Relaxed structures from a DFT study of CH3CCH adsorbed on Mo/N-terminated β-Mo2N(001)

They can include metastable forms and reference structures, such as a clean host or a free molecule. Learned potentials proposed many of the starting structures, and made any amorphous part.

A slab (C3H4Mo72N36), relaxed in rev-vdW-DF2 with the first 72 atoms held:
115
Lattice="12.0037 0 0 -3.0009 9.0027 0 0 0 27.5" pbc="T T F"
Mo 1.511 1.5 6
Mo 7.512 1.5 6
Mo -1.49 4.501 6
Mo 4.511 4.501 6
Mo 1.51 7.502 6
Mo 7.512 7.502 6
N 0.01 0 6.094
N 6.012 0 6.094
N 3.011 3.001 6.094
N 9.013 3.001 6.094
N 0.01 6.002 6.094
N 6.012 6.002 6.094
Mo 4.511 1.5 6.189
Mo 10.513 1.5 6.189
Mo 1.511 4.501 6.189
Mo 7.512 4.501 6.189
Mo -1.49 7.502 6.189
Mo 4.511 7.502 6.189
Mo 3.011 0 7.997
Mo 9.013 0 7.997
Mo 0.01 3.001 7.997
Mo 6.012 3.001 7.997
Mo 3.011 6.002 7.997
Mo 9.013 6.002 7.997
N 1.511 1.5 8.091
N 7.512 1.5 8.091
N -1.49 4.501 8.091
N 4.511 4.501 8.091
N 1.51 7.502 8.091
N 7.512 7.502 8.091
Mo 0.01 0 8.185
Mo 6.012 0 8.185
Mo 3.011 3.001 8.185
Mo 9.013 3.001 8.185
Mo 0.01 6.002 8.185
Mo 6.012 6.002 8.185
Mo 4.511 1.5 9.993
Mo 10.513 1.5 9.993
Mo 1.511 4.501 9.993
Mo 7.512 4.501 9.993
Mo -1.49 7.502 9.993
Mo 4.511 7.502 9.993
N 3.011 0 10.088
N 9.013 0 10.088
N 0.01 3.001 10.088
N 6.012 3.001 10.088
N 3.011 6.002 10.088
N 9.013 6.002 10.088
Mo 1.511 1.5 10.182
Mo 7.512 1.5 10.182
Mo -1.49 4.501 10.182
Mo 4.511 4.501 10.182
Mo 1.51 7.502 10.182
Mo 7.512 7.502 10.182
Mo 0.01 0 11.99
Mo 6.012 0 11.99
Mo 3.011 3.001 11.99
Mo 9.013 3.001 11.99
Mo 0.01 6.002 11.99
Mo 6.012 6.002 11.99
N 4.511 1.5 12.084
N 10.513 1.5 12.084
N 1.511 4.501 12.084
N 7.512 4.501 12.084
N -1.49 7.502 12.084
N 4.511 7.502 12.084
Mo 3.011 0 12.178
Mo 9.013 0 12.178
Mo 0.01 3.001 12.178
Mo 6.012 3.001 12.178
Mo 3.011 6.002 12.178
Mo 9.013 6.002 12.178
N 6.011 0.002 14.053
N 3.009 2.998 14.055
N 9.006 3.008 14.078
N 0.017 5.995 14.055
N 6.004 6.007 14.053
N -2.985 8.995 14.077
Mo 1.506 1.487 14.163
Mo 7.51 1.519 14.152
Mo 10.511 1.498 14.211
Mo -1.497 4.489 14.166
Mo 4.499 4.515 14.155
Mo 1.585 4.57 14.231
Mo 4.439 7.437 14.232
Mo 1.524 7.489 14.155
Mo 7.523 7.508 14.155
Mo 4.512 1.503 14.264
Mo 7.535 4.502 14.273
Mo -1.511 7.502 14.272
Mo 9.056 0.056 15.977
Mo -0.035 2.941 15.999
Mo 6.008 3.015 15.988
Mo 0.008 6.026 16.048
Mo 3.009 6 15.995
Mo 6.017 5.976 16.044
Mo 9.014 6.008 15.996
Mo 0.017 8.99 15.986
Mo 2.98 9 16.047
Mo 11.882 0.123 16.12
Mo 9.153 2.88 16.123
Mo 3.036 3.009 16.05
N 1.59 1.484 16.288
N 7.434 1.518 16.276
N 4.5 4.521 16.343
N -1.484 4.564 16.299
N 7.507 7.445 16.289
N 1.522 7.484 16.344
C 10.951 1.938 17.596
C 9.952 0.974 17.694
H -0.662 2.337 18.558
C 9.447 0.504 19.036
H 8.357 0.652 19.108
H 6.619 8.424 19.15
H 9.936 1.034 19.874

A slab (C3H4Mo72N36), relaxed in rev-vdW-DF2 with the first 72 atoms held:
115
Lattice="12.0037 0 0 -3.0009 9.0027 0 0 0 27.5" pbc="T T F"
Mo 1.511 1.5 6
Mo 7.512 1.5 6
Mo -1.49 4.501 6
Mo 4.511 4.501 6
Mo 1.51 7.502 6
Mo 7.512 7.502 6
N 0.01 0 6.094
N 6.012 0 6.094
N 3.011 3.001 6.094
N 9.013 3.001 6.094
N 0.01 6.002 6.094
N 6.012 6.002 6.094
Mo 4.511 1.5 6.189
Mo 10.513 1.5 6.189
Mo 1.511 4.501 6.189
Mo 7.512 4.501 6.189
Mo -1.49 7.502 6.189
Mo 4.511 7.502 6.189
Mo 3.011 0 7.997
Mo 9.013 0 7.997
Mo 0.01 3.001 7.997
Mo 6.012 3.001 7.997
Mo 3.011 6.002 7.997
Mo 9.013 6.002 7.997
N 1.511 1.5 8.091
N 7.512 1.5 8.091
N -1.49 4.501 8.091
N 4.511 4.501 8.091
N 1.51 7.502 8.091
N 7.512 7.502 8.091
Mo 0.01 0 8.185
Mo 6.012 0 8.185
Mo 3.011 3.001 8.185
Mo 9.013 3.001 8.185
Mo 0.01 6.002 8.185
Mo 6.012 6.002 8.185
Mo 4.511 1.5 9.993
Mo 10.513 1.5 9.993
Mo 1.511 4.501 9.993
Mo 7.512 4.501 9.993
Mo -1.49 7.502 9.993
Mo 4.511 7.502 9.993
N 3.011 0 10.088
N 9.013 0 10.088
N 0.01 3.001 10.088
N 6.012 3.001 10.088
N 3.011 6.002 10.088
N 9.013 6.002 10.088
Mo 1.511 1.5 10.182
Mo 7.512 1.5 10.182
Mo -1.49 4.501 10.182
Mo 4.511 4.501 10.182
Mo 1.51 7.502 10.182
Mo 7.512 7.502 10.182
Mo 0.01 0 11.99
Mo 6.012 0 11.99
Mo 3.011 3.001 11.99
Mo 9.013 3.001 11.99
Mo 0.01 6.002 11.99
Mo 6.012 6.002 11.99
N 4.511 1.5 12.084
N 10.513 1.5 12.084
N 1.511 4.501 12.084
N 7.512 4.501 12.084
N -1.49 7.502 12.084
N 4.511 7.502 12.084
Mo 3.011 0 12.178
Mo 9.013 0 12.178
Mo 0.01 3.001 12.178
Mo 6.012 3.001 12.178
Mo 3.011 6.002 12.178
Mo 9.013 6.002 12.178
N 3.02 8.994 14.049
N 0.009 0.005 14.062
N 3.002 3.009 14.064
N 9.014 2.997 14.059
N -0.012 6.025 14.058
N 6.032 5.98 14.056
Mo 1.517 1.512 14.169
Mo 4.51 1.497 14.232
Mo 7.492 1.507 14.159
Mo -1.5 4.51 14.163
Mo 1.503 4.529 14.234
Mo 4.528 4.473 14.162
Mo 1.51 7.528 14.161
Mo 4.52 7.483 14.235
Mo 7.529 7.489 14.158
Mo 10.515 1.505 14.264
Mo 7.538 4.514 14.262
Mo -1.487 7.519 14.281
Mo 3.046 0.05 16.007
Mo 0.017 3.015 15.978
Mo 3.002 6.012 15.974
Mo 9.013 5.999 15.981
Mo 6.022 8.984 15.977
Mo 5.963 0.041 16.098
Mo 11.98 0.006 16.059
Mo 3.062 2.948 16.099
Mo 5.905 2.886 16.09
Mo 9.037 3.026 16.057
Mo 0.026 5.966 16.052
Mo 6.019 6.044 16.052
N 1.464 1.506 16.303
N 7.611 1.487 16.269
N -1.486 4.518 16.347
N 4.508 4.593 16.276
N 1.493 7.485 16.299
N 7.535 7.494 16.35
C 4.269 2.157 17.69
C 5.239 1.187 17.782
H 4.027 2.728 18.615
H 7.022 0.811 18.968
C 5.928 0.863 19.089
H 2.603 8.874 19.445
H 5.69 1.608 19.869

A slab (C3H4Mo72N36), relaxed in rev-vdW-DF2 with the first 72 atoms held:
115
Lattice="12.0037 0 0 -3.0009 9.0027 0 0 0 27.5" pbc="T T F"
Mo 1.511 1.5 6
Mo 7.512 1.5 6
Mo -1.49 4.501 6
Mo 4.511 4.501 6
Mo 1.51 7.502 6
Mo 7.512 7.502 6
N 0.01 0 6.094
N 6.012 0 6.094
N 3.011 3.001 6.094
N 9.013 3.001 6.094
N 0.01 6.002 6.094
N 6.012 6.002 6.094
Mo 4.511 1.5 6.189
Mo 10.513 1.5 6.189
Mo 1.511 4.501 6.189
Mo 7.512 4.501 6.189
Mo -1.49 7.502 6.189
Mo 4.511 7.502 6.189
Mo 3.011 0 7.997
Mo 9.013 0 7.997
Mo 0.01 3.001 7.997
Mo 6.012 3.001 7.997
Mo 3.011 6.002 7.997
Mo 9.013 6.002 7.997
N 1.511 1.5 8.091
N 7.512 1.5 8.091
N -1.49 4.501 8.091
N 4.511 4.501 8.091
N 1.51 7.502 8.091
N 7.512 7.502 8.091
Mo 0.01 0 8.185
Mo 6.012 0 8.185
Mo 3.011 3.001 8.185
Mo 9.013 3.001 8.185
Mo 0.01 6.002 8.185
Mo 6.012 6.002 8.185
Mo 4.511 1.5 9.993
Mo 10.513 1.5 9.993
Mo 1.511 4.501 9.993
Mo 7.512 4.501 9.993
Mo -1.49 7.502 9.993
Mo 4.511 7.502 9.993
N 3.011 0 10.088
N 9.013 0 10.088
N 0.01 3.001 10.088
N 6.012 3.001 10.088
N 3.011 6.002 10.088
N 9.013 6.002 10.088
Mo 1.511 1.5 10.182
Mo 7.512 1.5 10.182
Mo -1.49 4.501 10.182
Mo 4.511 4.501 10.182
Mo 1.51 7.502 10.182
Mo 7.512 7.502 10.182
Mo 0.01 0 11.99
Mo 6.012 0 11.99
Mo 3.011 3.001 11.99
Mo 9.013 3.001 11.99
Mo 0.01 6.002 11.99
Mo 6.012 6.002 11.99
N 4.511 1.5 12.084
N 10.513 1.5 12.084
N 1.511 4.501 12.084
N 7.512 4.501 12.084
N -1.49 7.502 12.084
N 4.511 7.502 12.084
Mo 3.011 0 12.178
Mo 9.013 0 12.178
Mo 0.01 3.001 12.178
Mo 6.012 3.001 12.178
Mo 3.011 6.002 12.178
Mo 9.013 6.002 12.178
N 9.013 3.002 14.048
N 12 0.004 14.054
N 3.014 2.991 14.052
Mo -1.503 4.523 14.123
N 0.003 6.016 14.069
N 6.001 5.993 14.052
N 3.017 8.983 14.06
Mo 10.446 1.448 14.231
Mo 1.534 1.511 14.164
Mo 4.508 1.48 14.247
Mo 7.519 1.488 14.151
Mo 1.492 4.483 14.228
Mo 4.501 4.489 14.156
Mo 1.494 7.49 14.196
Mo 4.555 7.536 14.25
Mo 7.493 7.517 14.15
Mo 7.506 4.5 14.258
Mo -1.486 7.521 14.262
Mo 0.027 0.016 16.046
Mo 3.006 0.018 16.01
Mo 9.008 0.001 15.987
Mo 6.016 2.984 15.98
Mo 8.972 2.989 16.043
Mo 0.033 3.084 16.032
Mo 6.065 6.037 16.047
Mo 8.994 6.019 15.976
Mo 6.015 0.025 16.052
Mo 2.955 3.087 16.122
Mo 0.099 5.947 16.105
Mo 3.019 5.966 16.082
N 10.404 4.533 16.24
N 1.516 1.499 16.322
N 7.517 1.482 16.345
N 4.615 4.495 16.266
N 1.51 7.542 16.337
N 7.521 7.554 16.342
C 0.715 4.342 17.576
C 2.133 4.433 17.584
H 3.405 6.25 18.041
H 0.095 4.693 18.428
C 2.872 5.33 18.531
H 3.727 4.842 19.021
H 2.206 5.809 19.266
